Relaxed point defects in Ge2MgLi4TeSe6 (Cc)

Each is one defect in a periodic cell, named by the atoms that it adds and removes. Nearby atoms may have rearranged, and its site needn't be the most stable one. Unless it was free, the lattice is the bulk crystal's, which may come from another functional.

Se in place of one Li atom (Ge8Li15Mg4Se25Te4, charge +2, atomic moments summing to 0.6 μB), relaxed in r2SCAN:
56
Lattice="-9.0818 3.5973 -0.0232 0.6221 0 -10.7072 -9.0818 -10.7918 -0.0232" pbc="T T T"
Ge -8.55 -9.597 -10.586
Se -5.002 -6.229 -10.365
Se -5.174 1.065 -10.321
Ge -13.571 -4.933 -9.996
Ge -4.534 -1.143 -10.006
Se -10.413 -1.231 -9.765
Se -10.385 -8.443 -9.742
Li -9.857 1.272 -9.314
Li -9.877 -5.987 -9.178
Te -6.576 -2.508 -9.025
Te -15.641 -6.094 -8.904
Se -11.99 -4.978 -8.265
Se -2.903 -1.414 -8.318
Li -6.04 -5.192 -8.198
Li -6.027 1.919 -8.135
Mg -11.248 -2.56 -7.697
Mg -2.215 0.968 -7.667
Se -8.203 -6.05 -7.307
Se -8.249 1.132 -7.32
Se -13.19 -8.421 -6.596
Se -4.137 -4.812 -6.611
Li -7.378 -1.105 -6.629
Li -7.408 -8.278 -6.533
Se -9.338 -9.819 -5.982
Li -12.646 -5.98 -6
Li -3.545 -2.35 -6.036
Se -9.358 -2.569 -5.941
Ge -8.866 -4.809 -5.467
Ge -8.849 2.327 -5.43
Se -14.543 -4.618 -4.991
Se -5.444 -1.035 -5.013
Ge -4.836 -5.996 -4.692
Ge -4.837 1.186 -4.668
Se -10.64 -5.921 -4.384
Se -10.689 1.276 -4.398
Li -10.251 -8.399 -4.101
Li -10.183 -1.192 -3.937
Te -6.861 -4.553 -3.725
Te -6.899 2.459 -3.646
Se -12.289 -9.331 -2.982
Se -12.321 -2.14 -3.001
Li -15.29 -5.697 -2.892
Li -6.318 -1.763 -2.793
Mg -11.694 -4.55 -2.472
Mg -2.533 -0.939 -2.393
Se -8.572 -1.11 -1.96
Se -8.425 -8.403 -1.87
Se -13.466 -6.036 -1.219
Se -4.443 -2.279 -1.241
Li -7.682 1.116 -1.249
Se -7.845 -6.267 -0.943
Li -12.888 -1.083 -0.799
Li -12.971 -8.52 -0.698
Se -9.647 2.657 -0.671
Se -9.943 -4.485 -0.504
Ge -9.157 -2.261 -0.053

Se in place of one Li atom (Ge8Li15Mg4Se25Te4, charge -2, atomic moments summing to 0.6 μB), relaxed in r2SCAN:
56
Lattice="-9.0818 3.5973 -0.0232 0.6221 0 -10.7072 -9.0818 -10.7918 -0.0232" pbc="T T T"
Se -5.209 1.105 -10.385
Ge -4.577 -1.115 -10.047
Ge -13.522 -5.095 -9.895
Se -10.431 -8.494 -9.844
Se -13.759 -2.678 -9.812
Se -10.416 -1.184 -9.826
Li -9.806 -6.009 -9.31
Li -9.952 1.201 -9.125
Te -6.621 -2.421 -9.048
Te -15.862 -6.226 -8.902
Se -2.991 -1.324 -8.283
Li -6.108 1.964 -8.2
Se -11.862 -5.219 -8.109
Li -6.081 -5.052 -8.125
Mg -11.388 -2.701 -7.929
Mg -11.33 -9.722 -7.747
Se -8.167 -6.142 -7.369
Se -8.267 1.134 -7.23
Li -7.472 -1.157 -6.651
Se -13.283 -8.432 -6.596
Se -4.078 -4.794 -6.621
Li -7.422 -8.366 -6.542
Se -9.449 -2.656 -6.133
Li -3.6 -2.334 -6.011
Se -9.486 -9.774 -5.917
Li -12.734 -5.986 -5.882
Ge -8.876 -4.879 -5.539
Ge -8.864 2.397 -5.367
Se -5.565 -1.072 -5.013
Se -14.613 -4.568 -4.877
Ge -4.818 -5.948 -4.697
Ge -4.962 1.161 -4.659
Se -10.663 -5.949 -4.389
Se -10.696 1.257 -4.387
Li -10.088 -1.24 -4.056
Li -10.246 -8.442 -3.866
Te -6.913 -4.618 -3.752
Te -6.862 2.693 -3.666
Se -12.187 -2.15 -3.082
Se -3.283 1.343 -2.978
Li -6.362 -2.001 -2.829
Mg -11.58 -4.556 -2.381
Li -15.3 -4.466 -2.355
Mg -2.467 -0.996 -2.316
Se -8.564 -8.867 -2.066
Se -8.532 -1.118 -2.01
Se -13.483 -5.971 -1.411
Li -7.763 1.183 -1.337
Se -6.397 -5.774 -1.223
Se -4.446 -2.284 -1.244
Li -4.035 -4.835 -0.865
Li -13.004 -8.386 -0.802
Se -9.751 -4.518 -0.601
Se -9.808 2.411 -0.456
Ge -9.231 -2.311 -0.125
Ge -9.218 -9.723 -0.037

Se in place of one Mg atom (Ge8Li16Mg3Se25Te4, charge +2), relaxed in r2SCAN:
56
Lattice="-9.0818 3.5973 -0.0232 0.6221 0 -10.7072 -9.0818 -10.7918 -0.0232" pbc="T T T"
Se -5.166 -6.065 -10.362
Se -5.182 1.025 -10.358
Ge -13.704 -4.688 -10.087
Ge -4.505 -1.161 -10.019
Se -10.395 -8.473 -9.77
Se -10.283 -1.285 -9.812
Li -9.845 -6.028 -9.295
Li -9.835 1.345 -9.248
Te -15.639 -6.062 -8.995
Te -6.527 -2.526 -8.99
Se -11.987 -4.911 -8.286
Se -2.914 -1.438 -8.292
Li -6.074 -5.228 -8.208
Li -6.023 1.977 -8.198
Se -11.257 -2.561 -7.71
Mg -2.183 0.964 -7.697
Se -8.233 -6.141 -7.335
Se -8.235 1.188 -7.316
Li -7.34 -1.023 -6.729
Se -13.198 -8.451 -6.635
Li -7.425 -8.388 -6.584
Se -4.195 -4.843 -6.501
Li -12.688 -6.027 -5.965
Se -9.36 -2.687 -5.993
Li -3.538 -2.258 -5.976
Se -9.396 -9.807 -5.924
Ge -8.867 -5.025 -5.436
Ge -8.845 2.358 -5.406
Se -14.594 -4.689 -4.967
Se -5.513 -1.032 -5.02
Ge -4.86 1.187 -4.68
Ge -4.901 -6.099 -4.576
Se -10.7 -5.995 -4.375
Se -10.68 1.272 -4.379
Li -10.158 -8.5 -3.873
Li -10.246 -1.181 -3.927
Te -6.903 -4.581 -3.735
Te -6.894 2.47 -3.643
Se -12.337 -9.366 -2.975
Se -12.322 -2.209 -2.959
Li -15.409 -5.676 -2.79
Li -6.311 -1.779 -2.775
Mg -11.568 -4.591 -2.348
Mg -2.482 -0.945 -2.334
Se -8.487 -8.344 -1.946
Se -8.623 -1.153 -1.935
Li -7.688 -6.073 -1.319
Li -7.733 1.12 -1.256
Se -13.465 -5.935 -1.162
Se -4.411 -2.337 -1.23
Li -12.994 -8.467 -0.694
Li -12.988 -1.187 -0.718
Se -9.663 -4.664 -0.585
Se -9.664 2.63 -0.586
Ge -9.154 -9.519 -0.065
Ge -9.037 -2.476 -0.087

Se in place of one Mg atom (Ge8Li16Mg3Se25Te4, charge -2), loosely relaxed in r2SCAN:
56
Lattice="-9.0818 3.5973 -0.0232 0.6221 0 -10.7072 -9.0818 -10.7918 -0.0232" pbc="T T T"
Se -9.95 -0.814 -10.641
Se -5.38 -6.318 -10.429
Se -5.265 1.061 -10.394
Ge -13.624 -4.852 -9.997
Ge -4.556 -1.122 -9.976
Se -10.357 -8.34 -9.776
Li -9.873 -5.817 -9.127
Te -15.698 -6.153 -8.998
Te -6.539 -2.55 -9.003
Li -10.115 1.07 -8.873
Se -11.263 -1.221 -8.718
Se -12.064 -5.009 -8.326
Li -5.993 -5.369 -8.17
Se -2.994 -1.115 -8.204
Li -5.991 2.002 -8.169
Mg -11.261 -9.567 -7.68
Se -8.229 -6.105 -7.205
Se -8.18 1.172 -7.24
Li -7.358 -8.34 -6.568
Li -7.555 -1.204 -6.567
Se -13.233 -8.336 -6.495
Se -4.272 -4.795 -6.483
Li -3.531 -2.423 -6.055
Li -12.588 -5.819 -6.024
Se -9.482 -2.704 -6.016
Se -9.374 -9.786 -5.883
Ge -8.827 -4.794 -5.351
Ge -8.849 2.349 -5.359
Se -5.456 -1.072 -5.089
Se -14.53 -4.666 -4.973
Ge -4.861 -6.014 -4.614
Ge -4.876 1.13 -4.636
Se -10.672 -5.948 -4.33
Se -10.673 1.226 -4.348
Li -10.183 -1.369 -3.988
Li -10.265 -8.426 -3.879
Te -6.902 2.442 -3.569
Te -6.914 -4.822 -3.495
Li -6.053 -2.22 -2.958
Li -15.39 -5.625 -2.854
Se -12.359 -2.156 -2.872
Se -3.263 1.314 -2.899
Mg -11.629 -4.557 -2.363
Se -8.216 -1.356 -2.261
Mg -2.461 -1.05 -2.253
Se -8.56 -8.547 -2.006
Li -7.915 -6.254 -1.328
Se -13.521 -5.985 -1.261
Li -7.899 0.959 -1.261
Se -4.374 -2.381 -1.111
Li -13 -8.418 -0.671
Se -9.727 -4.605 -0.566
Se -9.78 2.553 -0.395
Ge -8.886 -2.423 -0.305
Li -13.101 -1.295 -0.305
Ge -9.195 -9.595 -0.027

Se in place of one Mg atom (Ge8Li16Mg3Se25Te4, charge +1, atomic moments summing to 0.6 μB), loosely relaxed in r2SCAN:
56
Lattice="-9.0818 3.5973 -0.0232 0.6221 0 -10.7072 -9.0818 -10.7918 -0.0232" pbc="T T T"
Se -5.224 -6.143 -10.374
Se -5.205 1.018 -10.36
Ge -13.726 -4.771 -10.108
Ge -4.51 -1.166 -10.015
Se -10.418 -8.476 -9.77
Se -10.217 -1.276 -9.782
Li -9.913 -6.014 -9.24
Li -9.838 1.38 -9.202
Te -15.711 -6.073 -9.009
Te -6.496 -2.579 -9.015
Se -12.105 -5.054 -8.373
Se -2.925 -1.406 -8.277
Li -6.012 2.027 -8.201
Li -5.943 -5.303 -8.142
Se -10.806 -2.737 -7.883
Mg -2.202 0.991 -7.683
Se -8.221 -5.956 -7.327
Se -8.201 1.181 -7.308
Li -7.282 -1.048 -6.721
Se -13.197 -8.414 -6.606
Li -7.469 -8.259 -6.624
Se -4.14 -4.851 -6.465
Li -12.724 -5.93 -6.013
Li -3.545 -2.359 -5.996
Se -9.385 -9.795 -5.94
Se -9.252 -2.495 -5.813
Ge -8.824 -4.844 -5.399
Ge -8.835 2.365 -5.413
Se -14.637 -4.641 -4.999
Se -5.455 -1.035 -5.019
Ge -4.847 1.187 -4.673
Ge -4.896 -6.048 -4.59
Se -10.697 -5.888 -4.436
Se -10.679 1.295 -4.393
Li -10.201 -8.412 -3.929
Li -10.313 -1.157 -3.839
Te -6.912 -4.644 -3.6
Te -6.899 2.46 -3.635
Se -12.327 -9.354 -2.968
Li -15.459 -5.651 -2.857
Se -12.362 -2.22 -2.889
Li -6.275 -1.911 -2.829
Mg -11.614 -4.609 -2.36
Mg -2.493 -0.941 -2.352
Se -8.553 -8.39 -1.968
Se -8.545 -1.208 -1.969
Li -7.77 -6.136 -1.282
Se -13.543 -5.974 -1.256
Li -7.756 1.083 -1.267
Se -4.386 -2.349 -1.213
Li -13.017 -8.446 -0.692
Se -9.722 -4.673 -0.567
Li -13.037 -1.222 -0.648
Se -9.701 2.591 -0.587
Ge -9.194 -9.554 -0.07
Ge -9.007 -2.499 -0.112

Se in place of one Mg atom (Ge8Li16Mg3Se25Te4, charge -1, atomic moments summing to 0.6 μB), loosely relaxed in r2SCAN:
56
Lattice="-9.0818 3.5973 -0.0232 0.6221 0 -10.7072 -9.0818 -10.7918 -0.0232" pbc="T T T"
Ge -8.526 -9.588 -10.725
Se -5.509 -6.251 -10.521
Se -10.118 -0.941 -10.469
Se -5.204 1.031 -10.338
Ge -13.681 -4.731 -10.05
Ge -4.527 -1.165 -9.955
Se -10.346 -8.397 -9.755
Li -9.931 -5.794 -9.093
Li -9.879 1.261 -9.1
Te -15.646 -6.134 -8.973
Te -6.554 -2.539 -8.973
Se -11.515 -1.539 -8.582
Se -12.059 -4.545 -8.38
Li -6.041 -5.339 -8.214
Se -2.911 -1.303 -8.223
Li -5.99 1.969 -8.139
Mg -11.253 -9.711 -7.694
Se -8.242 -6.101 -7.211
Se -8.181 1.121 -7.237
Se -13.176 -8.37 -6.543
Li -7.369 -8.33 -6.547
Se -4.342 -4.759 -6.476
Li -7.561 -1.225 -6.509
Li -12.5 -5.774 -6.091
Se -9.505 -2.718 -5.985
Li -3.52 -2.411 -5.985
Se -9.366 -9.824 -5.902
Ge -8.842 2.324 -5.364
Ge -8.831 -4.809 -5.348
Se -5.446 -1.053 -5.079
Se -14.491 -4.685 -4.993
Ge -4.875 -6.036 -4.6
Ge -4.856 1.153 -4.646
Se -10.66 -5.961 -4.311
Se -10.651 1.204 -4.325
Li -10.254 -8.449 -3.909
Li -10.157 -1.371 -3.936
Te -6.877 2.47 -3.598
Te -6.918 -4.797 -3.523
Se -12.355 -2.157 -2.885
Li -6.09 -2.186 -2.936
Se -3.251 1.331 -2.902
Li -15.339 -5.611 -2.839
Mg -11.615 -4.554 -2.362
Mg -2.457 -1.038 -2.261
Se -8.259 -1.322 -2.154
Se -8.546 -8.587 -2.019
Li -8.025 -6.247 -1.424
Li -7.768 1.003 -1.282
Se -13.486 -5.971 -1.199
Se -4.373 -2.39 -1.115
Li -12.98 -8.44 -0.658
Li -4.13 -4.913 -0.474
Se -9.747 -4.591 -0.535
Se -9.702 2.552 -0.451
Ge -8.929 -2.417 -0.226

Se in place of one Ge atom (Ge7Li16Mg4Se25Te4, charge +2), relaxed in r2SCAN:
56
Lattice="-9.0818 3.5973 -0.0232 0.6221 0 -10.7072 -9.0818 -10.7918 -0.0232" pbc="T T T"
Ge -8.561 -9.478 -10.707
Se -8.508 -2.39 -10.693
Se -5.164 1.09 -10.359
Se -5.083 -6.099 -10.298
Ge -4.46 -1.089 -10.137
Ge -13.623 -4.754 -10.03
Se -10.399 -1.286 -9.803
Se -10.444 -8.497 -9.692
Li -9.793 1.3 -9.293
Li -9.877 -6.051 -9.221
Te -15.661 -6.051 -8.995
Te -6.326 -2.473 -8.891
Se -11.985 -5.041 -8.343
Se -2.97 -1.504 -8.334
Li -6.045 2.007 -8.171
Li -6.003 -5.357 -8.124
Mg -11.325 -2.692 -7.65
Mg -2.219 0.943 -7.627
Se -8.215 -6.09 -7.305
Se -8.233 1.13 -7.312
Se -13.218 -8.465 -6.598
Li -7.439 -8.356 -6.577
Se -4.107 -4.844 -6.56
Li -7.39 -1.086 -6.57
Li -12.666 -5.998 -6.069
Se -9.333 -2.625 -6.01
Se -9.401 -9.849 -5.898
Li -3.525 -2.42 -5.91
Ge -8.851 -4.869 -5.445
Ge -8.832 2.318 -5.407
Se -14.554 -4.665 -5.019
Se -5.438 -1.054 -5.005
Ge -4.875 -6.045 -4.669
Ge -4.842 1.175 -4.646
Se -10.692 -5.939 -4.435
Se -10.617 1.19 -4.339
Li -10.249 -1.319 -4.055
Li -10.189 -8.414 -3.907
Te -6.893 -4.696 -3.676
Te -6.886 2.473 -3.635
Se -12.32 -9.352 -2.954
Se -12.323 -2.187 -2.989
Li -6.337 -2.004 -2.887
Li -15.517 -5.51 -2.839
Mg -11.72 -4.6 -2.486
Mg -2.45 -0.926 -2.385
Se -8.624 -8.192 -1.861
Se -8.6 -1.139 -1.885
Li -7.531 -6.032 -1.269
Se -13.557 -5.923 -1.252
Se -4.399 -2.311 -1.295
Li -7.724 1.226 -1.223
Li -13.032 -1.197 -0.82
Li -12.958 -8.367 -0.707
Se -9.666 -4.608 -0.64
Se -9.685 2.677 -0.592

Se in place of one Ge atom (Ge7Li16Mg4Se25Te4, charge +1, atomic moments summing to 0.6 μB), loosely relaxed in r2SCAN:
56
Lattice="-9.0818 3.5973 -0.0232 0.6221 0 -10.7072 -9.0818 -10.7918 -0.0232" pbc="T T T"
Se -5.118 -6.135 -10.326
Se -5.164 1.008 -10.296
Ge -13.629 -4.775 -10.044
Ge -4.441 -1.172 -9.97
Se -10.461 -1.193 -9.802
Se -10.4 -8.458 -9.731
Li -9.858 -5.991 -9.274
Li -9.733 1.312 -9.302
Te -15.662 -6.069 -9.007
Te -6.29 -2.576 -8.774
Se -11.98 -5.006 -8.355
Se -2.791 -1.441 -8.293
Li -6.024 1.998 -8.157
Li -6.007 -5.357 -8.144
Mg -11.33 -2.622 -7.715
Mg -2.159 0.981 -7.654
Se -8.231 -6.09 -7.307
Se -8.202 1.122 -7.281
Se -13.189 -8.466 -6.59
Li -7.415 -8.344 -6.583
Se -4.133 -4.821 -6.565
Li -7.365 -1.121 -6.574
Li -12.656 -5.985 -6.086
Se -9.368 -2.624 -6.015
Li -3.525 -2.359 -6.006
Se -9.363 -9.832 -5.894
Ge -8.87 -4.862 -5.448
Ge -8.834 2.32 -5.395
Se -14.54 -4.655 -5.017
Se -5.431 -1.061 -4.969
Ge -4.881 -6.026 -4.667
Ge -4.834 1.168 -4.642
Se -10.696 -5.959 -4.436
Se -10.659 1.229 -4.361
Li -10.267 -1.283 -4.056
Li -10.173 -8.433 -3.894
Te -6.913 -4.687 -3.669
Te -6.885 2.461 -3.62
Se -12.333 -2.181 -2.988
Se -12.31 -9.364 -2.944
Li -15.499 -5.55 -2.854
Li -6.362 -1.964 -2.823
Mg -11.741 -4.611 -2.495
Mg -2.504 -0.962 -2.351
Se -8.657 -1.105 -1.969
Se -8.575 -8.219 -1.898
Se -13.568 -5.968 -1.255
Li -7.622 -6.016 -1.251
Se -4.437 -2.321 -1.224
Li -7.692 1.153 -1.213
Li -13.04 -1.192 -0.787
Li -12.992 -8.431 -0.673
Se -9.755 -4.601 -0.711
Se -9.654 2.667 -0.636
Se -9.2 -2.358 -0.05
Ge -9.163 -9.49 -0.042

Te in place of one Li atom (Ge8Li15Mg4Se24Te5, charge +1), loosely relaxed in r2SCAN:
56
Lattice="-9.0818 3.5973 -0.0232 0.6221 0 -10.7072 -9.0818 -10.7918 -0.0232" pbc="T T T"
Ge -8.547 -9.488 -10.605
Se -4.726 -6.285 -10.378
Se -5.27 0.954 -10.344
Ge -4.571 -1.244 -10.057
Ge -13.478 -4.964 -9.967
Se -10.461 -8.493 -9.702
Se -10.312 -1.076 -9.699
Li -9.802 1.417 -9.344
Te -6.59 -2.724 -9.158
Li -9.834 -6.083 -9.114
Te -15.636 -6.033 -8.9
Se -2.941 -1.466 -8.348
Li -5.88 -5.424 -8.208
Se -11.955 -5.099 -8.181
Li -6.033 1.984 -8.18
Mg -11.241 -2.624 -7.782
Mg -2.232 0.908 -7.643
Se -8.117 -6.053 -7.298
Se -8.231 1.17 -7.326
Li -7.376 -1.143 -6.737
Se -13.205 -8.467 -6.604
Se -4.07 -4.836 -6.645
Li -7.368 -8.287 -6.465
Se -9.353 -9.804 -5.955
Li -12.665 -6.051 -5.973
Se -9.338 -2.594 -6.037
Li -3.582 -2.368 -6.037
Ge -8.774 -4.797 -5.461
Ge -8.834 2.342 -5.42
Se -5.502 -1.045 -5.028
Se -14.466 -4.637 -4.926
Ge -4.835 -5.956 -4.713
Ge -4.875 1.162 -4.67
Se -10.62 -5.922 -4.462
Se -10.681 1.271 -4.415
Li -10.259 -8.362 -4.057
Li -10.16 -1.233 -4.042
Te -6.876 -4.718 -3.696
Te -6.886 2.523 -3.647
Se -12.269 -2.151 -3.061
Se -12.313 -9.352 -2.992
Li -6.345 -2.046 -2.889
Li -15.405 -5.458 -2.766
Mg -11.86 -4.618 -2.63
Mg -2.505 -0.94 -2.402
Se -8.562 -1.224 -2.033
Se -8.5 -8.027 -1.71
Se -4.41 -2.32 -1.297
Li -7.723 1.042 -1.35
Se -13.535 -6.132 -1.223
Li -12.716 -1.089 -0.82
Li -13.033 -8.603 -0.684
Se -9.587 2.749 -0.726
Se -10.355 -4.385 -0.456
Te -7.986 -5.919 -0.327
Ge -9.257 -2.283 -0.104

Te in place of one Li atom (Ge8Li15Mg4Se24Te5, charge +3), loosely relaxed in r2SCAN:
56
Lattice="-9.0818 3.5973 -0.0232 0.6221 0 -10.7072 -9.0818 -10.7918 -0.0232" pbc="T T T"
Ge -8.432 -2.251 -10.717
Se -5.418 -6.224 -10.553
Ge -8.593 -9.707 -10.547
Se -5.189 1.004 -10.324
Ge -13.744 -4.864 -10.135
Ge -4.494 -1.174 -9.955
Se -10.419 -1.325 -9.879
Se -10.406 -8.493 -9.738
Li -9.898 1.172 -9.217
Li -9.959 -6.074 -9.107
Te -15.642 -6.155 -8.931
Te -6.559 -2.512 -8.941
Se -12.093 -4.883 -8.443
Li -6.128 -5.251 -8.237
Se -2.901 -1.433 -8.243
Li -5.954 1.877 -8.112
Mg -11.258 -2.553 -7.778
Mg -2.167 0.939 -7.636
Se -8.206 1.148 -7.319
Se -8.277 -6.118 -7.22
Se -4.118 -4.799 -6.702
Se -13.123 -8.422 -6.564
Li -7.453 -1.093 -6.577
Li -7.299 -8.33 -6.497
Li -12.801 -5.953 -6.253
Se -9.283 -9.813 -5.979
Li -3.594 -2.344 -5.989
Se -9.461 -2.593 -5.931
Ge -8.67 -4.718 -5.439
Ge -8.841 2.325 -5.43
Se -5.501 -1.017 -4.979
Se -14.412 -4.568 -4.92
Ge -13.774 -2.341 -4.748
Ge -4.845 1.197 -4.647
Se -10.689 1.284 -4.403
Li -10.288 -8.584 -4.055
Se -10.128 -5.938 -3.9
Te -6.586 -4.265 -3.879
Li -10.102 -1.133 -3.908
Te -6.908 2.459 -3.626
Se -12.232 -2.075 -2.988
Se -12.333 -9.389 -2.929
Li -15.338 -5.725 -2.916
Li -6.11 -1.419 -2.619
Mg -11.772 -4.492 -2.396
Mg -2.509 -0.994 -2.341
Se -8.47 -1.223 -1.97
Se -8.56 -8.707 -1.948
Te -8.122 -6.076 -1.82
Se -13.51 -6.031 -1.266
Se -4.395 -2.363 -1.154
Li -7.738 1.084 -1.224
Li -13.093 -1.233 -0.768
Li -13.009 -8.519 -0.669
Se -9.712 2.525 -0.549
Se -9.888 -4.549 -0.41

Te in place of one Li atom (Ge8Li15Mg4Se24Te5, charge -1), loosely relaxed in r2SCAN:
56
Lattice="-9.0818 3.5973 -0.0232 0.6221 0 -10.7072 -9.0818 -10.7918 -0.0232" pbc="T T T"
Se -5.167 1.094 -10.393
Se -13.571 -2.788 -10.133
Ge -4.59 -1.128 -10.01
Se -10.349 -8.538 -9.893
Ge -13.394 -5.119 -9.926
Se -10.384 -1.166 -9.659
Li -9.605 -6.161 -9.274
Te -15.67 -6.078 -9.02
Li -9.933 1.235 -9.024
Te -6.657 -2.36 -8.945
Li -6.084 -5.08 -8.333
Se -3.009 -1.353 -8.254
Se -11.818 -5.353 -8.18
Li -6.031 2.027 -8.214
Mg -11.406 -2.784 -7.841
Mg -2.193 1.027 -7.753
Se -8.133 -6.053 -7.261
Se -8.188 1.189 -7.239
Se -4.13 -4.858 -6.668
Se -13.23 -8.525 -6.586
Li -7.351 -8.31 -6.518
Li -7.552 -1.114 -6.549
Se -9.375 -9.773 -5.999
Se -9.509 -2.662 -6.012
Li -3.596 -2.404 -5.997
Li -12.752 -6.082 -5.914
Ge -8.863 -4.858 -5.418
Ge -8.809 2.404 -5.36
Se -5.57 -1.183 -5.011
Se -14.559 -4.612 -4.826
Ge -4.9 -5.945 -4.735
Ge -4.966 1.049 -4.677
Se -10.699 -5.973 -4.378
Se -10.67 1.284 -4.39
Li -10.296 -8.465 -3.982
Li -10.188 -1.236 -3.971
Te -6.952 -4.736 -3.627
Te -6.811 2.598 -3.647
Se -12.351 -2.128 -3.028
Se -3.274 1.276 -3.009
Li -6.397 -2.087 -2.816
Mg -11.761 -4.572 -2.5
Se -8.559 -9.098 -2.27
Li -15.506 -4.221 -2.316
Mg -2.439 -1.035 -2.27
Se -8.565 -1.165 -1.967
Se -13.617 -6.025 -1.345
Li -7.745 1.131 -1.327
Se -4.475 -2.325 -1.205
Li -12.958 -8.483 -0.833
Li -12.802 -1.109 -0.765
Se -10.097 -4.429 -0.508
Se -9.758 2.374 -0.387
Ge -9.162 -9.74 -0.155
Te -7.6 -5.819 -0.166
Ge -9.23 -2.271 -0.036

Te in place of one Li atom (Ge8Li15Mg4Se24Te5, charge -3), loosely relaxed in r2SCAN:
56
Lattice="-9.0818 3.5973 -0.0232 0.6221 0 -10.7072 -9.0818 -10.7918 -0.0232" pbc="T T T"
Ge -8.579 -9.807 -10.688
Se -5.223 1.058 -10.326
Se -12.994 -2.017 -10.097
Ge -13.588 -4.78 -9.995
Ge -4.566 -1.16 -10.038
Se -10.423 -8.538 -9.851
Se -10.108 -1.149 -9.57
Li -9.834 -6.034 -9.257
Te -6.559 -2.521 -9.033
Li -9.891 1.284 -9.01
Te -15.827 -6.344 -8.919
Li -5.943 -5.186 -8.398
Se -2.987 -1.351 -8.262
Li -6.157 1.909 -8.151
Se -11.882 -5.284 -8.093
Mg -11.494 -2.79 -7.885
Mg -2.264 1.067 -7.719
Se -8.12 -6.063 -7.415
Se -8.287 1.082 -7.133
Se -13.325 -8.492 -6.57
Li -7.444 -8.367 -6.645
Se -4.217 -4.875 -6.576
Li -7.524 -1.24 -6.628
Se -9.536 -2.648 -6.078
Li -3.63 -2.424 -6.015
Se -9.495 -9.795 -5.906
Li -12.773 -5.996 -5.921
Ge -8.894 -4.877 -5.547
Ge -8.877 2.383 -5.303
Se -5.582 -1.155 -5.022
Se -14.679 -4.612 -4.867
Ge -4.997 -5.96 -4.638
Ge -5.016 1.091 -4.646
Se -10.725 -5.968 -4.435
Se -10.744 1.26 -4.349
Li -10.239 -1.315 -4.011
Li -10.302 -8.403 -3.895
Te -7.138 -4.833 -3.575
Te -6.882 2.625 -3.589
Se -12.381 -2.195 -3.002
Se -3.326 1.36 -2.986
Li -6.467 -2.182 -2.895
Mg -11.727 -4.62 -2.451
Li -15.38 -4.591 -2.312
Mg -2.451 -0.922 -2.309
Se -8.642 -9.063 -2.112
Se -8.572 -1.161 -2.008
Se -13.507 -6.055 -1.393
Se -4.48 -2.206 -1.328
Li -7.785 1.115 -1.274
Li -12.283 -0.716 -0.901
Li -13.039 -8.409 -0.762
Se -9.953 -4.501 -0.599
Se -9.849 2.332 -0.425
Te -6.882 -6.094 -0.321
Ge -9.165 -2.38 -0.1

Te in place of one Li atom (Ge8Li15Mg4Se24Te5, charge +2, atomic moments summing to 0.6 μB), loosely relaxed in r2SCAN:
56
Lattice="-9.0818 3.5973 -0.0232 0.6221 0 -10.7072 -9.0818 -10.7918 -0.0232" pbc="T T T"
Ge -8.544 -9.524 -10.579
Se -4.699 -6.275 -10.323
Se -5.233 1.009 -10.345
Ge -13.494 -4.984 -9.962
Ge -4.556 -1.188 -10.034
Se -10.421 -8.452 -9.721
Se -10.334 -1.148 -9.706
Li -9.798 1.361 -9.336
Li -9.879 -6.016 -9.144
Te -6.578 -2.658 -9.128
Te -15.643 -6.046 -8.882
Se -2.914 -1.443 -8.346
Li -5.957 -5.38 -8.184
Se -11.96 -5.065 -8.183
Li -6.029 1.948 -8.173
Mg -11.25 -2.599 -7.727
Mg -2.226 0.929 -7.663
Se -8.185 -6.117 -7.275
Se -8.22 1.145 -7.326
Li -7.371 -1.156 -6.731
Se -13.196 -8.458 -6.614
Se -4.123 -4.838 -6.598
Li -7.381 -8.338 -6.443
Se -9.361 -9.829 -5.964
Li -12.671 -6.054 -5.978
Se -9.347 -2.608 -5.973
Li -3.562 -2.356 -6.046
Ge -8.866 -4.844 -5.464
Ge -8.835 2.318 -5.429
Se -5.478 -1.051 -5.048
Se -14.491 -4.643 -4.887
Ge -4.835 -5.989 -4.672
Ge -4.862 1.157 -4.688
Se -10.653 -5.956 -4.399
Se -10.686 1.267 -4.42
Li -10.323 -8.42 -4.133
Li -10.173 -1.215 -3.991
Te -6.872 -4.586 -3.722
Te -6.882 2.467 -3.655
Se -12.327 -9.357 -2.986
Se -12.3 -2.143 -3.012
Li -15.416 -5.635 -2.804
Li -6.306 -1.834 -2.834
Mg -11.888 -4.606 -2.584
Mg -2.495 -0.939 -2.41
Se -8.557 -1.154 -2.014
Se -8.493 -8.182 -1.809
Se -4.405 -2.289 -1.269
Li -7.706 1.091 -1.316
Se -13.541 -6.118 -1.219
Li -12.731 -1.046 -0.8
Li -13.015 -8.575 -0.69
Te -7.845 -5.946 -0.697
Se -9.601 2.739 -0.714
Se -10.222 -4.41 -0.541
Ge -9.207 -2.266 -0.101
